Relaxed structures from a DFT study of Ti(C2H4)(CH3)Cl2 adsorbed on Al-terminated γ-TiAl(110)

They can include metastable forms and reference structures, such as a clean host or a free molecule. Learned potentials proposed many of the starting structures, and made any amorphous part.

A slab (Al48C3Cl2H7Ti37), relaxed in rev-vdW-DF2 with the first 48 atoms held:
97
Lattice="12.1905 0 0 -4.0635 11.2331 0 0 0 25" pbc="T T F"
Al 0 1.404 6
Al 4.064 1.404 6
Al 8.127 1.404 6
Al 0 4.212 6
Al 4.064 4.212 6
Al 8.127 4.212 6
Al 0 7.021 6
Al 4.064 7.021 6
Al 8.127 7.021 6
Al 0 9.829 6
Al 4.064 9.829 6
Al 8.127 9.829 6
Ti 2.032 0 7.404
Ti 6.095 0 7.404
Ti 10.159 0 7.404
Ti 2.032 2.808 7.404
Ti 6.095 2.808 7.404
Ti 10.159 2.808 7.404
Ti -2.032 5.617 7.404
Ti 2.032 5.617 7.404
Ti 6.095 5.617 7.404
Ti -2.032 8.425 7.404
Ti 2.032 8.425 7.404
Ti 6.095 8.425 7.404
Al 0 1.404 8.808
Al 4.064 1.404 8.808
Al 8.127 1.404 8.808
Al 0 4.212 8.808
Al 4.064 4.212 8.808
Al 8.127 4.212 8.808
Al 0 7.021 8.808
Al 4.064 7.021 8.808
Al 8.127 7.021 8.808
Al 0 9.829 8.808
Al 4.064 9.829 8.808
Al 8.127 9.829 8.808
Ti 2.032 0 10.212
Ti 6.095 0 10.212
Ti 10.159 0 10.212
Ti 2.032 2.808 10.212
Ti 6.095 2.808 10.212
Ti 10.159 2.808 10.212
Ti -2.032 5.617 10.212
Ti 2.032 5.617 10.212
Ti 6.095 5.617 10.212
Ti -2.032 8.425 10.212
Ti 2.032 8.425 10.212
Ti 6.095 8.425 10.212
Al -0.004 1.412 11.62
Al 4.068 1.415 11.642
Al 8.127 1.401 11.622
Al -0.006 4.229 11.646
Al 4.075 4.196 11.637
Al 8.13 4.218 11.634
Al -0.002 7.011 11.622
Al 4.078 7.02 11.623
Al 8.117 7.012 11.62
Al 4.066 9.829 11.628
Al 8.121 9.836 11.609
Al -0.006 9.82 11.656
Ti 2.031 0.015 13.017
Ti 6.089 0.006 13.048
Ti 10.155 0.003 13.024
Ti 10.152 2.826 13.03
Ti 2.112 5.605 13.043
Ti -2.087 8.403 12.982
Ti 2.066 8.4 13.008
Ti 1.988 2.834 13.065
Ti 6.163 2.822 13.077
Ti 6.081 5.606 13.05
Ti 10.113 5.63 13.129
Ti 6.111 8.418 13.053
Al -0.007 1.393 14.332
Al 4.064 1.425 14.345
Al 8.135 1.379 14.344
Al 8.144 9.856 14.317
Al 4.079 4.193 14.385
Al 0.049 6.982 14.394
Al 4.078 7.021 14.386
Al 4.052 9.819 14.354
Al -0.003 4.214 14.509
Al 8.119 4.212 14.526
Al 8.073 7.047 14.475
Al 0.035 9.845 14.531
Ti -1.861 5.752 15.827
C -0.351 8.93 16.336
C -0.246 7.401 16.448
H -1.382 9.254 16.548
C -0.23 4.302 16.65
H 0.779 7.094 16.724
Cl 8.783 4.049 16.784
H 0.862 4.405 16.78
Cl 8.663 7.322 16.75
H -0.523 3.269 16.89
H 0.322 9.424 17.061
H -0.866 7.043 17.306
H -0.649 4.919 17.476

A slab (Al48C3Cl2H7Ti37), relaxed in rev-vdW-DF2 with the first 48 atoms held:
97
Lattice="12.1905 0 0 -4.0635 11.2331 0 0 0 25" pbc="T T F"
Al 0 1.404 6
Al 4.064 1.404 6
Al 8.127 1.404 6
Al 0 4.212 6
Al 4.064 4.212 6
Al 8.127 4.212 6
Al 0 7.021 6
Al 4.064 7.021 6
Al 8.127 7.021 6
Al 0 9.829 6
Al 4.064 9.829 6
Al 8.127 9.829 6
Ti 2.032 0 7.404
Ti 6.095 0 7.404
Ti 10.159 0 7.404
Ti 2.032 2.808 7.404
Ti 6.095 2.808 7.404
Ti 10.159 2.808 7.404
Ti -2.032 5.617 7.404
Ti 2.032 5.617 7.404
Ti 6.095 5.617 7.404
Ti -2.032 8.425 7.404
Ti 2.032 8.425 7.404
Ti 6.095 8.425 7.404
Al 0 1.404 8.808
Al 4.064 1.404 8.808
Al 8.127 1.404 8.808
Al 0 4.212 8.808
Al 4.064 4.212 8.808
Al 8.127 4.212 8.808
Al 0 7.021 8.808
Al 4.064 7.021 8.808
Al 8.127 7.021 8.808
Al 0 9.829 8.808
Al 4.064 9.829 8.808
Al 8.127 9.829 8.808
Ti 2.032 0 10.212
Ti 6.095 0 10.212
Ti 10.159 0 10.212
Ti 2.032 2.808 10.212
Ti 6.095 2.808 10.212
Ti 10.159 2.808 10.212
Ti -2.032 5.617 10.212
Ti 2.032 5.617 10.212
Ti 6.095 5.617 10.212
Ti -2.032 8.425 10.212
Ti 2.032 8.425 10.212
Ti 6.095 8.425 10.212
Al -0.004 1.39 11.645
Al 4.065 1.407 11.609
Al 8.128 1.403 11.621
Al -0.001 4.207 11.629
Al 4.058 4.217 11.614
Al 8.135 4.223 11.633
Al 4.058 7.024 11.631
Al 8.131 7.023 11.639
Al 0.007 9.812 11.627
Al 4.055 9.813 11.649
Al 8.124 9.84 11.647
Al 0.003 7.025 11.652
Ti 2.042 2.803 13.029
Ti 6.095 2.819 13.008
Ti 10.148 2.796 13.043
Ti 6.086 5.639 13.038
Ti 2.032 11.216 12.993
Ti -1.995 5.628 13.073
Ti 2.01 5.63 13.06
Ti -2.049 8.425 13.052
Ti 2.007 8.392 13.132
Ti 6.117 8.441 13.067
Ti -1.975 11.216 13.06
Ti 6.025 11.21 13.099
Al 0.006 1.379 14.348
Al 4.089 1.425 14.316
Al 8.099 1.427 14.337
Al -0.003 4.173 14.339
Al 4.074 4.197 14.311
Al 8.121 4.23 14.347
Al 4.125 7.004 14.439
Al 8.135 7.022 14.391
Al 8.134 9.841 14.391
Al -0.009 9.845 14.466
Al -0.011 7.013 14.609
Al 3.977 9.82 14.639
Ti 1.958 8.264 16.031
Cl 3.805 6.725 16.7
C 3.648 9.899 16.721
Cl 0.444 10.148 16.713
H 0.026 5.886 16.779
C 0.115 6.98 16.84
H -0.877 7.45 16.917
H 3.349 10.939 16.918
H 4.701 9.759 17.02
H 3.097 9.297 17.488
C 1.09 7.429 17.837
H 1.703 6.653 18.3
H 0.775 8.207 18.534

A slab (Al48C3Cl2H7Ti37), relaxed in rev-vdW-DF2 with the first 48 atoms held:
97
Lattice="12.1905 0 0 -4.0635 11.2331 0 0 0 25" pbc="T T F"
Al 0 1.404 6
Al 4.064 1.404 6
Al 8.127 1.404 6
Al 0 4.212 6
Al 4.064 4.212 6
Al 8.127 4.212 6
Al 0 7.021 6
Al 4.064 7.021 6
Al 8.127 7.021 6
Al 0 9.829 6
Al 4.064 9.829 6
Al 8.127 9.829 6
Ti 2.032 0 7.404
Ti 6.095 0 7.404
Ti 10.159 0 7.404
Ti 2.032 2.808 7.404
Ti 6.095 2.808 7.404
Ti 10.159 2.808 7.404
Ti -2.032 5.617 7.404
Ti 2.032 5.617 7.404
Ti 6.095 5.617 7.404
Ti -2.032 8.425 7.404
Ti 2.032 8.425 7.404
Ti 6.095 8.425 7.404
Al 0 1.404 8.808
Al 4.064 1.404 8.808
Al 8.127 1.404 8.808
Al 0 4.212 8.808
Al 4.064 4.212 8.808
Al 8.127 4.212 8.808
Al 0 7.021 8.808
Al 4.064 7.021 8.808
Al 8.127 7.021 8.808
Al 0 9.829 8.808
Al 4.064 9.829 8.808
Al 8.127 9.829 8.808
Ti 2.032 0 10.212
Ti 6.095 0 10.212
Ti 10.159 0 10.212
Ti 2.032 2.808 10.212
Ti 6.095 2.808 10.212
Ti 10.159 2.808 10.212
Ti -2.032 5.617 10.212
Ti 2.032 5.617 10.212
Ti 6.095 5.617 10.212
Ti -2.032 8.425 10.212
Ti 2.032 8.425 10.212
Ti 6.095 8.425 10.212
Al -0.004 1.39 11.645
Al 4.066 1.407 11.609
Al 8.128 1.403 11.621
Al -0.001 4.207 11.628
Al 4.058 4.217 11.614
Al 8.135 4.223 11.633
Al 4.058 7.025 11.631
Al 8.131 7.023 11.639
Al 0.007 9.812 11.628
Al 4.055 9.813 11.649
Al 8.124 9.84 11.647
Al 0.003 7.026 11.652
Ti 2.042 2.803 13.029
Ti 6.095 2.819 13.009
Ti 10.148 2.796 13.042
Ti 6.085 5.639 13.038
Ti 2.033 11.216 12.995
Ti -1.994 5.628 13.074
Ti 2.011 5.629 13.059
Ti -2.049 8.425 13.053
Ti 2.007 8.393 13.132
Ti 6.117 8.441 13.067
Ti -1.976 11.215 13.06
Ti 6.025 11.21 13.099
Al 0.006 1.379 14.348
Al 4.088 1.424 14.316
Al 8.099 1.427 14.337
Al -0.003 4.173 14.339
Al 4.073 4.197 14.312
Al 8.121 4.231 14.347
Al 4.124 7.004 14.439
Al 8.134 7.021 14.391
Al 8.134 9.84 14.39
Al -0.01 9.844 14.466
Al -0.008 7.013 14.61
Al 3.979 9.822 14.64
Ti 1.959 8.27 16.032
Cl 3.804 6.728 16.701
C 3.65 9.902 16.721
Cl 0.435 10.149 16.712
H 0.081 5.866 16.781
C 0.136 6.963 16.843
H -0.868 7.404 16.92
H 3.353 10.942 16.919
H 4.702 9.76 17.023
H 3.096 9.301 17.489
C 1.097 7.438 17.841
H 1.718 6.677 18.318
H 0.761 8.217 18.529

A slab (Al48C3Cl2H7Ti37), relaxed in rev-vdW-DF2 with the first 48 atoms held:
97
Lattice="12.1905 0 0 -4.0635 11.2331 0 0 0 25" pbc="T T F"
Al 0 1.404 6
Al 4.064 1.404 6
Al 8.127 1.404 6
Al 0 4.212 6
Al 4.064 4.212 6
Al 8.127 4.212 6
Al 0 7.021 6
Al 4.064 7.021 6
Al 8.127 7.021 6
Al 0 9.829 6
Al 4.064 9.829 6
Al 8.127 9.829 6
Ti 2.032 0 7.404
Ti 6.095 0 7.404
Ti 10.159 0 7.404
Ti 2.032 2.808 7.404
Ti 6.095 2.808 7.404
Ti 10.159 2.808 7.404
Ti -2.032 5.617 7.404
Ti 2.032 5.617 7.404
Ti 6.095 5.617 7.404
Ti -2.032 8.425 7.404
Ti 2.032 8.425 7.404
Ti 6.095 8.425 7.404
Al 0 1.404 8.808
Al 4.064 1.404 8.808
Al 8.127 1.404 8.808
Al 0 4.212 8.808
Al 4.064 4.212 8.808
Al 8.127 4.212 8.808
Al 0 7.021 8.808
Al 4.064 7.021 8.808
Al 8.127 7.021 8.808
Al 0 9.829 8.808
Al 4.064 9.829 8.808
Al 8.127 9.829 8.808
Ti 2.032 0 10.212
Ti 6.095 0 10.212
Ti 10.159 0 10.212
Ti 2.032 2.808 10.212
Ti 6.095 2.808 10.212
Ti 10.159 2.808 10.212
Ti -2.032 5.617 10.212
Ti 2.032 5.617 10.212
Ti 6.095 5.617 10.212
Ti -2.032 8.425 10.212
Ti 2.032 8.425 10.212
Ti 6.095 8.425 10.212
Al -0.01 1.383 11.628
Al 4.068 1.409 11.62
Al 8.123 1.407 11.624
Al 0 4.201 11.609
Al 4.059 4.214 11.616
Al 8.126 4.236 11.648
Al 0.017 7.03 11.629
Al 4.065 7.032 11.649
Al 0.006 9.829 11.626
Al 4.054 9.818 11.636
Al 8.127 9.817 11.64
Al 8.13 7.005 11.652
Ti 1.999 2.785 13.003
Ti 6.107 2.841 13.04
Ti 10.157 2.803 13.023
Ti 2.016 5.608 13.021
Ti -2.011 8.414 13.028
Ti -2.011 11.214 13.043
Ti 2.018 11.231 13.039
Ti -1.928 5.626 13.055
Ti 6.034 5.634 13.135
Ti 6.144 8.417 13.09
Ti 6.067 11.191 13.06
Ti 1.995 8.448 13.157
Al -0.007 1.367 14.342
Al 4.055 1.424 14.32
Al 8.125 1.436 14.331
Al 0 4.16 14.32
Al 3.986 4.156 14.304
Al 8.164 4.246 14.352
Al 8.217 7.003 14.359
Al 8.158 9.812 14.391
Al 0.011 7.004 14.548
Al 3.934 7.008 14.497
Al -0.064 9.868 14.496
Al 4.058 9.871 14.463
Ti 1.979 8.372 15.891
C 5.053 6.859 16.25
H 5.636 5.956 16.444
H 5.601 7.782 16.461
C 3.601 6.878 16.626
H 0.852 5.753 16.728
C 0.494 6.791 16.66
H 3.177 5.876 16.779
Cl 0.27 9.921 16.822
Cl 3.649 9.995 16.769
H -0.585 6.805 16.898
H 0.933 7.338 17.527
H 3.399 7.518 17.512
